Relaxed structures: P4/mmm FePd(100) on P21/c LaTaO4(001)

4 cells of FePd(100) on 1 of LaTaO4(001), with [010] along [010]; the film is strained by +3.0% and +2.4% in the plane and −2.9% along its normal. The learned potential PET-MAD placed the film on the substrate, for up to three pairs of terminations. DFT then relaxed up to 6 Å on each side of the interface, with the rest of the substrate held and the rest of the film rigid, and the same atoms of each slab alone.

The interface (20 Fe, 10 La, 40 O, 20 Pd and 10 Ta atoms), relaxed in r2SCAN+rVV10:
100
Lattice="5.5612 0 0 0 7.6174 0 0 0 44.8" pbc="T T F"
O 4.674 6.213 6.759
La 1.226 5.047 7.137
O 2.657 2.759 7.319
O 0.158 3.07 7.618
O 2.252 7.516 7.696
Ta 1.396 1.602 8.052
Ta 4.119 6.748 8.435
O 5.136 0.768 8.56
O 2.813 5.225 8.825
O 5.516 5.518 9.079
La 4.088 3.267 9.31
O 1.989 1.871 9.79
O 3.739 7.113 10.575
La 1.544 5.932 10.877
O 0.052 3.439 11.164
O 2.677 3.899 11.428
Ta 1.48 2.319 11.743
O 0.508 0.638 11.758
O 3.252 1.579 12.367
Ta 4.26 7.521 12.437
O 5.469 5.933 12.68
O 2.836 6.33 12.92
La 4.29 3.959 13.231
O 0.921 2.684 13.569
O 4.64 0.298 14.363
La 1.271 6.64 14.7
O 2.725 4.269 15.012
O 0.092 4.666 15.251
Ta 1.301 3.078 15.495
O 2.31 1.403 15.565
O 5.09 2.352 16.189
Ta 4.082 0.676 16.259
O 2.873 6.706 16.503
O 5.506 7.103 16.742
La 4.052 4.732 17.054
O 1.86 3.456 17.391
O 3.702 1.071 18.185
La 1.509 7.413 18.522
O 0.056 5.042 18.834
O 2.689 5.439 19.073
Ta 1.479 3.851 19.317
O 0.471 2.175 19.387
O 3.278 3.131 20.016
Ta 4.255 1.444 20.068
O 5.462 7.491 20.332
O 2.816 0.304 20.585
La 4.304 5.484 20.853
O 0.905 4.198 21.179
O 4.662 1.808 22.07
La 1.283 0.572 22.424
O 2.676 5.874 22.609
O 0.089 6.197 22.836
O 2.369 2.943 23.107
Ta 1.311 4.603 23.139
O 5.063 3.904 23.846
Ta 4.084 2.22 23.892
O 2.829 0.756 24.397
O 5.431 0.953 24.462
La 4.044 6.335 24.527
O 1.82 4.916 24.951
Fe 0.168 0.847 26.436
Fe 2.667 0.887 26.443
Fe 0.217 4.523 26.487
Fe 2.817 4.444 26.61
Pd 4.251 2.66 27.519
Pd 4.255 6.496 27.54
Pd 1.462 6.522 27.602
Pd 1.449 2.664 27.712
Fe 0.077 0.755 28.981
Fe 2.877 0.754 28.962
Fe 0.068 4.61 28.959
Fe 2.845 4.614 29.023
Pd 1.471 2.684 30.335
Pd 4.255 2.687 30.264
Pd 1.469 6.49 30.311
Pd 4.249 6.497 30.296
Fe 0.081 0.782 31.651
Fe 2.861 0.782 31.651
Fe 0.081 4.59 31.651
Fe 2.861 4.59 31.651
Pd 1.471 2.686 32.962
Pd 4.252 2.686 32.962
Pd 1.471 6.495 32.962
Pd 4.252 6.495 32.962
Fe 0.081 0.782 34.272
Fe 2.861 0.782 34.272
Fe 0.081 4.59 34.272
Fe 2.861 4.59 34.272
Pd 1.471 2.686 35.583
Pd 4.252 2.686 35.583
Pd 1.471 6.495 35.583
Pd 4.252 6.495 35.583
Fe 0.081 0.782 36.893
Fe 2.861 0.782 36.893
Fe 0.081 4.59 36.893
Fe 2.861 4.59 36.893
Pd 1.471 2.686 38.203
Pd 4.252 2.686 38.203
Pd 1.471 6.495 38.203
Pd 4.252 6.495 38.203

The strained slab of P4/mmm FePd(100) alone (20 Fe and 20 Pd atoms), relaxed in r2SCAN+rVV10:
40
Lattice="5.5612 0 0 0 7.6174 0 0 0 25.6" pbc="T T F"
Fe 0.038 0.916 7.047
Fe 2.818 0.916 7.047
Fe 0.038 4.725 7.047
Fe 2.818 4.725 7.047
Pd 1.428 2.821 8.054
Pd 4.208 2.821 8.054
Pd 1.428 6.629 8.054
Pd 4.208 6.629 8.054
Fe 0.038 0.916 9.467
Fe 2.818 0.916 9.467
Fe 0.038 4.725 9.467
Fe 2.818 4.725 9.467
Pd 1.428 2.821 10.782
Pd 4.209 2.821 10.782
Pd 1.428 6.629 10.782
Pd 4.209 6.629 10.782
Fe 0.038 0.916 12.145
Fe 2.818 0.916 12.145
Fe 0.038 4.725 12.145
Fe 2.818 4.725 12.145
Pd 1.428 2.821 13.455
Pd 4.209 2.821 13.455
Pd 1.428 6.629 13.455
Pd 4.209 6.629 13.455
Fe 0.038 0.916 14.766
Fe 2.818 0.916 14.766
Fe 0.038 4.725 14.766
Fe 2.818 4.725 14.766
Pd 1.428 2.821 16.076
Pd 4.209 2.821 16.076
Pd 1.428 6.629 16.076
Pd 4.209 6.629 16.076
Fe 0.038 0.916 17.386
Fe 2.818 0.916 17.386
Fe 0.038 4.725 17.386
Fe 2.818 4.725 17.386
Pd 1.428 2.821 18.697
Pd 4.209 2.821 18.697
Pd 1.428 6.629 18.697
Pd 4.209 6.629 18.697

The interface (20 Fe, 10 La, 40 O, 20 Pd and 10 Ta atoms), relaxed in r2SCAN+rVV10:
100
Lattice="5.5612 0 0 0 7.6174 0 0 0 44.8" pbc="T T F"
O 4.674 6.213 6.502
La 1.226 5.047 6.88
O 2.657 2.759 7.062
O 0.158 3.07 7.361
O 2.252 7.516 7.439
Ta 1.396 1.602 7.795
Ta 4.119 6.748 8.178
O 5.136 0.768 8.303
O 2.813 5.225 8.568
O 5.516 5.518 8.822
La 4.088 3.267 9.053
O 1.989 1.871 9.533
O 3.739 7.113 10.317
La 1.544 5.932 10.619
O 0.052 3.439 10.906
O 2.677 3.899 11.171
O 0.508 0.638 11.501
Ta 1.48 2.319 11.486
O 3.252 1.579 12.109
Ta 4.26 7.521 12.18
O 5.469 5.933 12.423
O 2.836 6.33 12.662
La 4.29 3.959 12.974
O 0.921 2.684 13.312
O 4.64 0.298 14.105
La 1.271 6.64 14.443
O 2.725 4.269 14.755
O 0.092 4.666 14.994
Ta 1.301 3.078 15.238
O 2.31 1.403 15.308
O 5.09 2.352 15.931
Ta 4.082 0.676 16.002
O 2.873 6.706 16.245
O 5.506 7.103 16.485
La 4.052 4.732 16.796
O 1.86 3.456 17.134
O 3.702 1.071 17.927
La 1.509 7.413 18.265
O 0.056 5.042 18.577
O 2.689 5.439 18.816
O 0.471 2.175 19.13
Ta 1.479 3.851 19.06
Ta 4.257 1.436 19.778
O 3.291 3.13 19.752
O 5.455 7.485 20.074
O 2.817 0.318 20.329
La 4.304 5.475 20.618
O 0.919 4.215 20.929
O 4.705 1.822 21.782
La 1.311 0.488 22.214
O 2.688 5.88 22.346
O 0.042 6.142 22.635
O 2.379 2.959 22.881
Ta 1.338 4.607 22.935
Ta 4.141 2.161 23.539
O 5.089 3.843 23.765
O 2.881 0.715 24.034
O 5.458 0.965 24.201
La 4.04 6.289 24.412
O 1.923 5.09 24.646
Pd 2.622 0.804 26.413
Pd 5.432 0.785 26.44
Pd 5.341 4.375 26.494
Pd 2.509 4.361 26.554
Fe 3.983 2.584 27.848
Fe 1.197 6.414 27.78
Fe 3.979 6.382 27.821
Fe 1.206 2.542 27.918
Pd 2.596 0.655 29.082
Pd 5.371 0.654 29.092
Pd 2.608 4.475 29.149
Pd 5.384 4.497 29.121
Fe 1.204 2.567 30.475
Fe 3.992 2.566 30.459
Fe 1.213 6.385 30.452
Fe 3.983 6.384 30.456
Pd 2.597 0.668 31.777
Pd 5.378 0.668 31.777
Pd 2.597 4.476 31.777
Pd 5.378 4.476 31.777
Fe 1.207 2.572 33.087
Fe 3.987 2.572 33.087
Fe 1.207 6.381 33.087
Fe 3.987 6.381 33.087
Pd 2.597 0.668 34.398
Pd 5.378 0.668 34.398
Pd 2.597 4.476 34.398
Pd 5.378 4.476 34.398
Fe 1.207 2.572 35.708
Fe 3.987 2.572 35.708
Fe 1.207 6.381 35.708
Fe 3.987 6.381 35.708
Pd 2.597 0.668 37.018
Pd 5.378 0.668 37.018
Pd 2.597 4.476 37.018
Pd 5.378 4.476 37.018
Fe 1.207 2.572 38.329
Fe 3.987 2.572 38.329
Fe 1.207 6.381 38.329
Fe 3.987 6.381 38.329

The strained slab of P4/mmm FePd(100) alone (20 Fe and 20 Pd atoms), relaxed in r2SCAN+rVV10:
40
Lattice="5.5612 0 0 0 7.6174 0 0 0 25.6" pbc="T T F"
Pd 2.583 0.667 6.888
Pd 5.363 0.667 6.888
Pd 2.583 4.475 6.888
Pd 5.363 4.475 6.888
Fe 1.192 2.571 8.203
Fe 3.973 2.571 8.203
Fe 1.192 6.38 8.203
Fe 3.973 6.38 8.203
Pd 2.583 0.667 9.505
Pd 5.363 0.667 9.505
Pd 2.583 4.475 9.505
Pd 5.363 4.475 9.505
Fe 1.192 2.571 10.833
Fe 3.973 2.571 10.833
Fe 1.192 6.38 10.833
Fe 3.973 6.38 10.833
Pd 2.583 0.667 12.145
Pd 5.363 0.667 12.145
Pd 2.583 4.475 12.145
Pd 5.363 4.475 12.145
Fe 1.192 2.571 13.455
Fe 3.973 2.571 13.455
Fe 1.192 6.38 13.455
Fe 3.973 6.38 13.455
Pd 2.583 0.667 14.766
Pd 5.363 0.667 14.766
Pd 2.583 4.475 14.766
Pd 5.363 4.475 14.766
Fe 1.192 2.571 16.076
Fe 3.973 2.571 16.076
Fe 1.192 6.38 16.076
Fe 3.973 6.38 16.076
Pd 2.583 0.667 17.386
Pd 5.363 0.667 17.386
Pd 2.583 4.475 17.386
Pd 5.363 4.475 17.386
Fe 1.192 2.571 18.697
Fe 3.973 2.571 18.697
Fe 1.192 6.38 18.697
Fe 3.973 6.38 18.697
